Relaxed structures: Pm-3m SrTiO3(100) on P21/c Ba2TiO4(001)

6 cells of SrTiO3(100) on 2 of Ba2TiO4(001), with [010] along [010]; the film is strained by +4.1% and −1.9% in the plane and −0.4% along its normal. The learned potential PET-MAD placed the film on the substrate, for up to three pairs of terminations. DFT then relaxed up to 6 Å on each side of the interface, with the rest of the substrate held and the rest of the film rigid, and the same atoms of each slab alone.

The interface (32 Ba, 154 O, 30 Sr and 46 Ti atoms), relaxed in r2SCAN+rVV10:
262
Lattice="0 7.6536 0 -12.191 0 0 0 0 53.76" pbc="T T F"
Ba -12.12 3.525 7.288
Ba -6.025 3.525 7.288
O -7.677 1.7 7.696
O -1.581 1.7 7.696
O -10.683 1.336 7.808
O -4.588 1.336 7.808
O -9.591 3.996 8.307
O -3.496 3.996 8.307
Ti -9.234 2.198 8.428
Ti -3.138 2.198 8.428
O -6.742 5.918 8.373
O -0.647 5.918 8.373
Ba -9.338 6.546 8.499
Ba -3.242 6.546 8.499
Ba -6.311 1.068 9.964
Ba -0.216 1.068 9.964
O -12.187 3.618 9.969
O -6.091 3.618 9.969
O -9.06 1.499 10.125
O -2.964 1.499 10.125
Ti -6.415 5.392 10.056
Ti -0.319 5.392 10.056
O -11.006 6.275 10.624
O -4.91 6.275 10.624
O -7.853 5.856 11.086
O -1.757 5.856 11.086
Ba -9.692 3.822 11.351
Ba -3.596 3.822 11.351
Ba -9.459 0.004 12.424
Ba -3.363 0.004 12.424
O -11.251 2.032 12.546
O -5.156 2.032 12.546
O -8.1 2.486 13.05
O -2.005 2.486 13.05
Ti -6.568 1.687 13.637
Ti -0.472 1.687 13.637
Ba -6.735 5.032 13.711
Ba -0.639 5.032 13.711
O -10.148 5.209 13.732
O -4.052 5.209 13.732
O -6.846 7.57 13.793
O -0.75 7.57 13.793
O -9.563 0.083 15.214
O -3.468 0.083 15.214
O -6.261 2.444 15.275
O -0.166 2.444 15.275
Ba -9.674 2.622 15.296
Ba -3.579 2.622 15.296
Ti -9.841 5.966 15.37
Ti -3.746 5.966 15.37
O -8.309 5.168 15.957
O -2.213 5.168 15.957
O -11.253 5.622 16.462
O -5.158 5.622 16.462
Ba -6.951 7.65 16.583
Ba -0.855 7.65 16.583
Ba -6.724 3.823 17.663
Ba -0.628 3.823 17.663
O -8.517 1.795 17.785
O -2.421 1.795 17.785
O -11.461 1.341 18.29
O -5.365 1.341 18.29
Ti -9.928 2.139 18.876
Ti -3.833 2.139 18.876
O -10.206 3.91 19.032
O -4.111 3.91 19.032
O -7.413 6.271 18.971
O -1.317 6.271 18.971
Ba -10.095 6.448 18.95
Ba -4 6.448 18.95
Ba -6.939 1.205 20.535
Ba -0.844 1.205 20.535
O -9.622 1.383 20.514
O -3.527 1.383 20.514
O -6.828 3.744 20.453
O -0.733 3.744 20.453
Ti -7.106 5.514 20.609
Ti -1.011 5.514 20.609
O -11.67 6.312 21.196
O -5.574 6.312 21.196
O -8.518 5.859 21.701
O -2.423 5.859 21.701
Ba -10.311 3.83 21.823
Ba -4.216 3.83 21.823
Ba -3.966 0.05 22.79
O -5.825 1.876 22.889
Ba -10.08 0.126 23.064
O -11.877 2.233 23.18
O -8.669 2.529 23.506
O -2.62 2.519 23.576
Ba -0.941 5.034 23.973
O -5.093 5.151 24.038
Ti -7.18 1.647 24.089
O -1.34 7.562 24.07
Ti -1.11 1.684 24.168
Ba -7.678 4.936 24.325
O -7.634 7.563 24.37
O -10.488 5.451 24.636
O -4.324 0.083 25.544
Ti -4.364 5.92 25.472
O -2.743 5.232 25.629
O -6.686 2.342 25.676
Ba -4.109 2.804 25.795
O -0.969 2.138 25.926
O -10.449 0.325 25.976
Ti -10.493 6.253 26.263
Ba -10.76 2.843 26.511
Ba -1.928 7.442 26.844
Ba -6.853 7.583 26.936
O -5.236 5.31 26.958
O -12.123 5.596 26.965
O -8.857 5.582 26.963
O -4.463 7.35 28.744
O -0.257 3.448 28.809
O -8.565 3.455 28.84
Ti -0.466 5.317 28.833
Ti -4.841 5.359 28.83
O -4.481 3.452 28.894
Ti -8.76 5.35 28.882
O -2.259 5.432 28.88
O -2.415 1.587 29.004
O -8.532 7.39 29.033
O -6.475 1.544 29.119
O -10.56 1.613 29.086
O -0.373 7.41 29.052
Ti -8.751 1.594 29.229
Ti -4.647 1.552 29.189
Ti -0.577 1.602 29.201
O -10.526 5.41 29.174
O -6.583 5.46 29.186
Sr -2.625 3.59 30.791
Sr -2.566 7.2 30.805
Sr -6.688 3.545 30.918
Sr -10.733 3.552 30.948
O -0.447 5.328 30.914
O -4.465 5.436 30.867
Sr -10.746 7.255 30.883
O -4.43 1.513 30.952
O -8.567 1.679 30.997
O -0.471 1.725 30.978
O -8.576 5.35 30.962
Sr -6.71 7.273 30.965
O -4.475 3.486 32.833
Ti -4.63 5.413 32.829
Ti -0.591 5.392 32.84
O -0.431 7.336 32.826
O -10.571 1.568 32.901
O -6.486 1.578 32.882
Ti -4.641 1.578 32.938
O -2.452 1.603 32.931
Ti -0.625 1.588 32.943
O -8.531 3.491 32.945
O -10.579 5.429 32.886
Ti -8.725 5.405 32.851
O -6.484 5.411 32.859
O -2.447 5.389 32.865
O -8.519 7.335 32.872
O -4.45 7.322 32.894
Ti -8.741 1.585 32.956
O -0.372 3.495 32.952
O -8.62 1.583 34.832
O -4.556 1.583 34.832
O -0.493 1.583 34.832
Sr -10.652 3.497 34.832
Sr -6.588 3.497 34.832
Sr -2.524 3.497 34.832
O -8.62 5.41 34.832
O -4.556 5.41 34.832
O -0.493 5.41 34.832
Sr -10.652 7.324 34.832
Sr -6.588 7.324 34.832
Sr -2.524 7.324 34.832
O -10.652 1.583 36.775
Ti -8.62 1.583 36.775
O -6.588 1.583 36.775
Ti -4.556 1.583 36.775
O -2.524 1.583 36.775
Ti -0.493 1.583 36.775
O -8.62 3.497 36.775
O -4.556 3.497 36.775
O -0.493 3.497 36.775
O -10.652 5.41 36.775
Ti -8.62 5.41 36.775
O -6.588 5.41 36.775
Ti -4.556 5.41 36.775
O -2.524 5.41 36.775
Ti -0.493 5.41 36.775
O -8.62 7.324 36.775
O -4.556 7.324 36.775
O -0.493 7.324 36.775
O -8.62 1.583 38.719
O -4.556 1.583 38.719
O -0.493 1.583 38.719
Sr -10.652 3.497 38.719
Sr -6.588 3.497 38.719
Sr -2.524 3.497 38.719
O -8.62 5.41 38.719
O -4.556 5.41 38.719
O -0.493 5.41 38.719
Sr -10.652 7.324 38.719
Sr -6.588 7.324 38.719
Sr -2.524 7.324 38.719
O -10.652 1.583 40.662
Ti -8.62 1.583 40.662
O -6.588 1.583 40.662
Ti -4.556 1.583 40.662
O -2.524 1.583 40.662
Ti -0.493 1.583 40.662
O -8.62 3.497 40.662
O -4.556 3.497 40.662
O -0.493 3.497 40.662
O -10.652 5.41 40.662
Ti -8.62 5.41 40.662
O -6.588 5.41 40.662
Ti -4.556 5.41 40.662
O -2.524 5.41 40.662
Ti -0.493 5.41 40.662
O -8.62 7.324 40.662
O -4.556 7.324 40.662
O -0.493 7.324 40.662
Sr -10.608 3.495 42.537
Sr -6.544 3.495 42.537
Sr -2.48 3.495 42.537
Sr -10.608 7.321 42.537
Sr -6.544 7.321 42.537
Sr -2.48 7.321 42.537
O -8.65 1.584 42.586
O -4.586 1.584 42.586
O -0.523 1.584 42.586
O -8.65 5.411 42.586
O -4.586 5.411 42.586
O -0.523 5.411 42.586
O -10.703 1.58 44.546
O -6.639 1.58 44.546
O -2.576 1.58 44.546
O -8.67 3.496 44.525
O -4.606 3.496 44.525
O -0.542 3.496 44.525
O -10.703 5.407 44.546
O -6.639 5.407 44.546
O -2.576 5.407 44.546
O -8.67 7.323 44.525
O -4.606 7.323 44.525
O -0.542 7.323 44.525
Ti -8.522 1.577 44.584
Ti -4.458 1.577 44.584
Ti -0.394 1.577 44.584
Ti -8.522 5.404 44.584
Ti -4.458 5.404 44.584
Ti -0.394 5.404 44.584
Sr -10.538 3.49 46.262
Sr -6.475 3.49 46.262
Sr -2.411 3.49 46.262
Sr -10.538 7.317 46.262
Sr -6.475 7.317 46.262
Sr -2.411 7.317 46.262
O -8.695 1.585 46.471
O -4.632 1.585 46.471
O -0.568 1.585 46.471
O -8.695 5.411 46.471
O -4.632 5.411 46.471
O -0.568 5.411 46.471

The strained slab of Pm-3m SrTiO3(100) alone (90 O, 30 Sr and 30 Ti atoms), relaxed in r2SCAN+rVV10:
150
Lattice="0 7.6536 0 -12.191 0 0 0 0 30.72" pbc="T T F"
O -8.52 3.497 6.594
O -4.457 3.497 6.594
O -0.393 3.497 6.593
O -8.52 7.323 6.593
O -4.457 7.323 6.593
O -0.393 7.323 6.593
O -10.527 1.584 6.78
Ti -8.746 1.587 6.771
O -6.464 1.584 6.78
Ti -4.682 1.587 6.771
O -2.4 1.584 6.78
Ti -0.619 1.587 6.771
O -10.527 5.411 6.78
Ti -8.746 5.414 6.771
O -6.463 5.41 6.78
Ti -4.682 5.414 6.771
O -2.4 5.411 6.78
Ti -0.619 5.414 6.771
Sr -10.75 3.499 8.507
Sr -6.686 3.499 8.507
Sr -2.622 3.499 8.507
Sr -10.75 7.326 8.507
Sr -6.686 7.326 8.507
Sr -2.622 7.326 8.507
O -8.553 1.584 8.607
O -4.489 1.584 8.607
O -0.425 1.584 8.607
O -8.553 5.411 8.607
O -4.489 5.411 8.607
O -0.425 5.411 8.607
O -10.561 1.584 10.555
Ti -8.726 1.585 10.566
O -6.497 1.584 10.555
Ti -4.663 1.585 10.566
O -2.434 1.584 10.555
Ti -0.599 1.585 10.566
O -8.519 3.498 10.555
O -4.455 3.498 10.555
O -0.391 3.498 10.555
O -10.561 5.411 10.555
Ti -8.726 5.412 10.566
O -6.497 5.411 10.555
Ti -4.663 5.412 10.566
O -2.434 5.411 10.555
Ti -0.599 5.412 10.566
O -8.518 7.325 10.555
O -4.455 7.325 10.555
O -0.391 7.325 10.555
O -8.621 1.584 12.491
O -4.557 1.584 12.491
O -0.494 1.584 12.491
Sr -10.653 3.498 12.491
Sr -6.589 3.498 12.491
Sr -2.526 3.498 12.491
O -8.621 5.411 12.491
O -4.557 5.411 12.491
O -0.494 5.411 12.491
Sr -10.653 7.325 12.491
Sr -6.589 7.325 12.491
Sr -2.526 7.325 12.491
O -10.653 1.584 14.435
Ti -8.621 1.584 14.435
O -6.589 1.584 14.435
Ti -4.557 1.584 14.435
O -2.526 1.584 14.435
Ti -0.494 1.584 14.435
O -8.621 3.498 14.435
O -4.557 3.498 14.435
O -0.494 3.498 14.435
O -10.653 5.411 14.435
Ti -8.621 5.411 14.435
O -6.589 5.411 14.435
Ti -4.557 5.411 14.435
O -2.526 5.411 14.435
Ti -0.494 5.411 14.435
O -8.621 7.325 14.435
O -4.557 7.325 14.435
O -0.494 7.325 14.435
O -8.621 1.584 16.378
O -4.557 1.584 16.378
O -0.494 1.584 16.378
Sr -10.653 3.498 16.378
Sr -6.589 3.498 16.378
Sr -2.526 3.498 16.378
O -8.621 5.411 16.378
O -4.557 5.411 16.378
O -0.494 5.411 16.378
Sr -10.653 7.325 16.378
Sr -6.589 7.325 16.378
Sr -2.526 7.325 16.378
O -10.653 1.584 18.322
Ti -8.621 1.584 18.322
O -6.589 1.584 18.322
Ti -4.557 1.584 18.322
O -2.526 1.584 18.322
Ti -0.494 1.584 18.322
O -8.621 3.498 18.322
O -4.557 3.498 18.322
O -0.494 3.498 18.322
O -10.653 5.411 18.322
Ti -8.621 5.411 18.322
O -6.589 5.411 18.322
Ti -4.557 5.411 18.322
O -2.526 5.411 18.322
Ti -0.494 5.411 18.322
O -8.621 7.325 18.322
O -4.557 7.325 18.322
O -0.494 7.325 18.322
O -8.651 1.585 20.245
O -4.587 1.585 20.245
O -0.524 1.585 20.245
Sr -10.609 3.495 20.196
Sr -6.545 3.495 20.196
Sr -2.482 3.495 20.196
O -8.651 5.412 20.245
O -4.587 5.412 20.245
O -0.524 5.412 20.245
Sr -10.609 7.322 20.196
Sr -6.545 7.322 20.196
Sr -2.482 7.322 20.196
O -10.704 1.581 22.206
Ti -8.523 1.578 22.244
O -6.641 1.581 22.206
Ti -4.459 1.578 22.244
O -2.577 1.581 22.206
Ti -0.396 1.578 22.244
O -8.671 3.497 22.184
O -4.607 3.497 22.184
O -0.543 3.497 22.184
O -10.704 5.408 22.206
Ti -8.523 5.405 22.244
O -6.641 5.408 22.206
Ti -4.459 5.405 22.244
O -2.577 5.408 22.206
Ti -0.396 5.405 22.244
O -8.671 7.324 22.184
O -4.607 7.324 22.184
O -0.543 7.324 22.184
Sr -10.54 3.491 23.922
Sr -6.476 3.491 23.922
Sr -2.412 3.491 23.922
Sr -10.54 7.318 23.922
Sr -6.476 7.318 23.922
Sr -2.412 7.318 23.922
O -8.696 1.585 24.131
O -4.633 1.585 24.131
O -0.569 1.585 24.131
O -8.696 5.412 24.131
O -4.633 5.412 24.131
O -0.569 5.412 24.131

The interface (32 Ba, 154 O, 30 Sr and 46 Ti atoms), relaxed in r2SCAN+rVV10:
262
Lattice="0 7.6536 0 -12.191 0 0 0 0 53.76" pbc="T T F"
Ba -12.12 3.525 7.158
Ba -6.025 3.525 7.158
O -7.677 1.7 7.566
O -1.581 1.7 7.566
O -10.683 1.336 7.678
O -4.588 1.336 7.678
O -9.591 3.996 8.176
O -3.496 3.996 8.176
O -6.742 5.918 8.243
O -0.647 5.918 8.243
Ti -9.234 2.198 8.298
Ti -3.138 2.198 8.298
Ba -9.338 6.546 8.368
Ba -3.242 6.546 8.368
Ba -6.311 1.068 9.834
Ba -0.216 1.068 9.834
O -12.187 3.618 9.839
O -6.091 3.618 9.839
Ti -6.415 5.392 9.926
Ti -0.319 5.392 9.926
O -9.06 1.499 9.995
O -2.964 1.499 9.995
O -11.006 6.275 10.493
O -4.91 6.275 10.493
O -7.853 5.856 10.956
O -1.757 5.856 10.956
Ba -9.692 3.822 11.221
Ba -3.596 3.822 11.221
Ba -9.459 0.004 12.294
Ba -3.363 0.004 12.294
O -11.251 2.032 12.415
O -5.156 2.032 12.415
O -8.1 2.486 12.92
O -2.005 2.486 12.92
Ti -6.568 1.687 13.507
Ti -0.472 1.687 13.507
Ba -6.735 5.032 13.581
Ba -0.639 5.032 13.581
O -10.148 5.209 13.602
O -4.052 5.209 13.602
O -6.846 7.57 13.663
O -0.75 7.57 13.663
O -9.563 0.083 15.084
O -3.468 0.083 15.084
O -6.261 2.444 15.145
O -0.166 2.444 15.145
Ba -9.674 2.622 15.166
Ba -3.579 2.622 15.166
Ti -9.841 5.966 15.24
Ti -3.746 5.966 15.24
O -8.309 5.168 15.827
O -2.213 5.168 15.827
O -11.253 5.622 16.331
O -5.158 5.622 16.331
Ba -6.951 7.65 16.453
Ba -0.855 7.65 16.453
Ba -6.724 3.823 17.533
Ba -0.628 3.823 17.533
O -8.517 1.795 17.655
O -2.421 1.795 17.655
O -11.461 1.341 18.159
O -5.365 1.341 18.159
Ti -9.928 2.139 18.746
Ti -3.833 2.139 18.746
O -7.413 6.271 18.841
O -1.317 6.271 18.841
Ba -10.095 6.448 18.82
Ba -4 6.448 18.82
O -10.206 3.91 18.902
O -4.111 3.91 18.902
O -6.828 3.744 20.323
O -0.733 3.744 20.323
Ba -6.939 1.205 20.405
Ba -0.844 1.205 20.405
O -9.622 1.383 20.384
O -3.527 1.383 20.384
Ti -7.106 5.514 20.479
Ti -1.011 5.514 20.479
O -11.67 6.312 21.066
O -5.574 6.312 21.066
O -8.518 5.859 21.57
O -2.423 5.859 21.57
Ba -10.311 3.83 21.692
Ba -4.216 3.83 21.692
Ba -10.1 0.005 22.738
Ba -3.994 0.015 22.831
O -5.842 2.021 22.793
O -11.86 2.137 23.046
O -2.673 2.518 23.416
O -8.713 2.592 23.523
Ti -1.17 1.648 23.967
Ti -7.188 1.679 23.956
O -10.863 5.341 23.979
O -1.375 7.513 23.959
O -7.606 7.569 24.011
Ba -1.385 4.942 24.082
Ba -7.185 4.984 24.146
O -4.435 5.369 24.276
Ba -10.501 2.775 25.535
O -6.709 2.199 25.619
O -0.908 2.182 25.66
Ti -10.472 5.962 25.651
O -3.91 0.214 25.795
O -10.414 0.141 25.919
Ba -4.172 2.759 25.967
Ti -4.307 6.115 25.965
O -8.907 5.226 26.103
O -2.827 5.25 26.613
O -11.727 5.218 26.681
O -5.922 5.661 26.683
Ba -1.107 7.393 26.674
Ba -7.73 7.554 26.663
O -8.463 2.925 29.037
O -4.344 2.99 28.962
O -8.383 7.052 29.037
O -0.242 2.949 29.086
Sr -10.702 5.007 29.076
Sr -6.51 4.962 29.066
Sr -2.489 4.969 29.122
O -4.237 7.031 29.09
O -0.363 7.091 29.067
Sr -10.567 1.167 29.308
Sr -6.403 1.246 29.393
Sr -2.481 1.221 29.395
Ti -8.574 3.101 30.91
Ti -0.407 3.096 30.941
O -8.405 5.005 30.88
O -4.326 5.002 30.908
O -0.303 5.019 30.888
Ti -8.549 6.911 30.947
Ti -4.481 6.907 30.939
O -10.45 3.104 31.006
O -6.361 3.129 30.964
Ti -4.474 3.12 30.977
O -2.325 3.097 30.992
O -10.434 6.91 30.951
O -6.364 6.9 30.961
Ti -0.449 6.928 30.995
O -8.396 1.177 31.089
O -4.381 1.201 31.067
O -0.284 1.182 31.124
O -2.313 6.939 31.065
O -8.429 3.139 32.936
O -4.376 3.141 32.921
O -0.311 3.153 32.946
O -8.433 6.872 32.926
O -4.378 6.892 32.943
O -0.28 6.869 32.941
Sr -10.515 1.194 32.985
Sr -6.476 1.181 32.991
Sr -2.4 1.189 33.003
Sr -10.521 5.003 32.97
Sr -6.484 5.012 32.963
Sr -2.393 5.01 32.981
O -8.459 1.185 34.866
O -4.395 1.185 34.866
O -0.332 1.185 34.866
O -10.491 3.099 34.866
Ti -8.459 3.099 34.866
O -6.427 3.099 34.866
Ti -4.395 3.099 34.866
O -2.364 3.099 34.866
Ti -0.332 3.099 34.866
O -8.459 5.012 34.866
O -4.395 5.012 34.866
O -0.332 5.012 34.866
O -10.491 6.925 34.866
Ti -8.459 6.925 34.866
O -6.427 6.925 34.866
Ti -4.395 6.925 34.866
O -2.364 6.925 34.866
Ti -0.332 6.925 34.866
Sr -10.491 1.185 36.809
Sr -6.427 1.185 36.809
Sr -2.364 1.185 36.809
O -8.459 3.099 36.809
O -4.395 3.099 36.809
O -0.332 3.099 36.809
Sr -10.491 5.012 36.809
Sr -6.427 5.012 36.809
Sr -2.364 5.012 36.809
O -8.459 6.925 36.809
O -4.395 6.925 36.809
O -0.332 6.925 36.809
O -8.459 1.185 38.753
O -4.395 1.185 38.753
O -0.332 1.185 38.753
O -10.491 3.099 38.753
Ti -8.459 3.099 38.753
O -6.427 3.099 38.753
Ti -4.395 3.099 38.753
O -2.364 3.099 38.753
Ti -0.332 3.099 38.753
O -8.459 5.012 38.753
O -4.395 5.012 38.753
O -0.332 5.012 38.753
O -10.491 6.925 38.753
Ti -8.459 6.925 38.753
O -6.427 6.925 38.753
Ti -4.395 6.925 38.753
O -2.364 6.925 38.753
Ti -0.332 6.925 38.753
Sr -10.491 1.185 40.696
Sr -6.427 1.185 40.696
Sr -2.364 1.185 40.696
O -8.459 3.099 40.696
O -4.395 3.099 40.696
O -0.332 3.099 40.696
Sr -10.491 5.012 40.696
Sr -6.427 5.012 40.696
Sr -2.364 5.012 40.696
O -8.459 6.925 40.696
O -4.395 6.925 40.696
O -0.332 6.925 40.696
O -8.35 1.185 42.63
O -4.287 1.185 42.63
O -0.223 1.185 42.63
O -10.395 3.098 42.631
Ti -8.565 3.101 42.617
O -6.331 3.098 42.631
Ti -4.501 3.101 42.617
O -2.267 3.098 42.631
Ti -0.438 3.101 42.617
O -8.35 5.011 42.63
O -4.287 5.011 42.63
O -0.223 5.011 42.63
O -10.395 6.925 42.631
Ti -8.565 6.928 42.617
O -6.331 6.925 42.631
Ti -4.501 6.928 42.617
O -2.267 6.925 42.631
Ti -0.438 6.928 42.617
O -8.391 3.098 44.574
O -4.327 3.098 44.574
O -0.263 3.098 44.574
O -8.391 6.925 44.574
O -4.327 6.925 44.574
O -0.263 6.925 44.574
Sr -10.585 1.186 44.673
Sr -6.521 1.186 44.673
Sr -2.458 1.186 44.673
Sr -10.585 5.013 44.673
Sr -6.521 5.013 44.673
Sr -2.458 5.013 44.673
O -10.367 3.1 46.407
Ti -8.585 3.1 46.409
O -6.304 3.1 46.407
Ti -4.521 3.1 46.409
O -2.24 3.1 46.407
Ti -0.458 3.1 46.409
O -10.367 6.927 46.407
Ti -8.585 6.927 46.409
O -6.304 6.927 46.407
Ti -4.521 6.927 46.409
O -2.24 6.927 46.407
Ti -0.458 6.927 46.409
O -8.359 1.184 46.594
O -4.295 1.184 46.594
O -0.232 1.184 46.594
O -8.359 5.011 46.594
O -4.295 5.011 46.594
O -0.232 5.011 46.594

The strained slab of Pm-3m SrTiO3(100) alone (90 O, 30 Sr and 30 Ti atoms), relaxed in r2SCAN+rVV10:
150
Lattice="0 7.6536 0 -12.191 0 0 0 0 30.72" pbc="T T F"
O -8.385 3.108 6.585
O -4.321 3.111 6.585
O -0.258 3.11 6.585
O -8.385 6.938 6.585
O -4.322 6.935 6.585
O -0.257 6.936 6.585
Sr -10.59 1.196 6.799
Sr -6.526 1.196 6.8
Sr -2.464 1.196 6.8
Sr -10.59 5.022 6.8
Sr -6.527 5.023 6.799
Sr -2.463 5.023 6.799
O -8.405 1.196 8.533
O -4.347 1.196 8.533
O -0.281 1.196 8.532
O -10.436 3.107 8.519
Ti -8.547 3.109 8.477
O -6.372 3.112 8.519
Ti -4.483 3.11 8.477
O -2.309 3.108 8.52
Ti -0.42 3.109 8.477
O -8.411 5.023 8.532
O -4.342 5.023 8.532
O -0.281 5.023 8.533
O -10.436 6.938 8.52
Ti -8.547 6.936 8.477
O -6.372 6.933 8.52
Ti -4.483 6.936 8.478
O -2.308 6.937 8.519
Ti -0.42 6.936 8.477
Sr -10.525 1.196 10.523
Sr -6.462 1.196 10.523
Sr -2.398 1.197 10.523
O -8.426 3.11 10.47
O -4.362 3.109 10.47
O -0.298 3.109 10.47
Sr -10.526 5.023 10.523
Sr -6.462 5.023 10.523
Sr -2.398 5.023 10.523
O -8.426 6.935 10.471
O -4.362 6.937 10.47
O -0.298 6.936 10.47
O -8.454 1.196 12.4
O -4.39 1.196 12.4
O -0.327 1.196 12.4
O -10.486 3.11 12.4
Ti -8.454 3.11 12.4
O -6.422 3.11 12.4
Ti -4.39 3.11 12.4
O -2.358 3.11 12.4
Ti -0.327 3.11 12.4
O -8.454 5.023 12.4
O -4.39 5.023 12.4
O -0.327 5.023 12.4
O -10.486 6.936 12.4
Ti -8.454 6.936 12.4
O -6.422 6.936 12.4
Ti -4.39 6.936 12.4
O -2.358 6.936 12.4
Ti -0.327 6.936 12.4
Sr -10.486 1.196 14.344
Sr -6.422 1.196 14.344
Sr -2.358 1.196 14.344
O -8.454 3.11 14.344
O -4.39 3.11 14.344
O -0.327 3.11 14.344
Sr -10.486 5.023 14.344
Sr -6.422 5.023 14.344
Sr -2.358 5.023 14.344
O -8.454 6.936 14.344
O -4.39 6.936 14.344
O -0.327 6.936 14.344
O -8.454 1.196 16.287
O -4.39 1.196 16.287
O -0.327 1.196 16.287
O -10.486 3.11 16.287
Ti -8.454 3.11 16.287
O -6.422 3.11 16.287
Ti -4.39 3.11 16.287
O -2.358 3.11 16.287
Ti -0.327 3.11 16.287
O -8.454 5.023 16.287
O -4.39 5.023 16.287
O -0.327 5.023 16.287
O -10.486 6.936 16.287
Ti -8.454 6.936 16.287
O -6.422 6.936 16.287
Ti -4.39 6.936 16.287
O -2.358 6.936 16.287
Ti -0.327 6.936 16.287
Sr -10.486 1.196 18.231
Sr -6.422 1.196 18.231
Sr -2.358 1.196 18.231
O -8.454 3.11 18.231
O -4.39 3.11 18.231
O -0.327 3.11 18.231
Sr -10.486 5.023 18.231
Sr -6.422 5.023 18.231
Sr -2.358 5.023 18.231
O -8.454 6.936 18.231
O -4.39 6.936 18.231
O -0.327 6.936 18.231
O -8.345 1.196 20.165
O -4.282 1.196 20.165
O -0.218 1.196 20.165
O -10.39 3.109 20.166
Ti -8.56 3.112 20.151
O -6.326 3.109 20.166
Ti -4.496 3.112 20.151
O -2.262 3.109 20.166
Ti -0.433 3.112 20.151
O -8.345 5.022 20.165
O -4.282 5.022 20.165
O -0.218 5.022 20.165
O -10.39 6.936 20.166
Ti -8.56 6.939 20.151
O -6.326 6.936 20.166
Ti -4.496 6.939 20.151
O -2.262 6.936 20.166
Ti -0.433 6.939 20.151
O -8.386 3.109 22.108
O -4.322 3.109 22.108
O -0.258 3.109 22.108
O -8.386 6.936 22.108
O -4.322 6.936 22.108
O -0.258 6.936 22.108
Sr -10.58 1.197 22.208
Sr -6.516 1.197 22.208
Sr -2.453 1.197 22.208
Sr -10.58 5.024 22.208
Sr -6.516 5.024 22.208
Sr -2.453 5.024 22.208
O -10.362 3.111 23.942
Ti -8.58 3.111 23.943
O -6.299 3.111 23.942
Ti -4.516 3.111 23.943
O -2.235 3.111 23.942
Ti -0.453 3.111 23.943
O -10.362 6.938 23.942
Ti -8.58 6.938 23.943
O -6.299 6.938 23.942
Ti -4.516 6.938 23.943
O -2.235 6.938 23.942
Ti -0.453 6.938 23.943
O -8.354 1.195 24.129
O -4.29 1.195 24.129
O -0.227 1.195 24.129
O -8.354 5.022 24.129
O -4.29 5.022 24.129
O -0.227 5.022 24.129
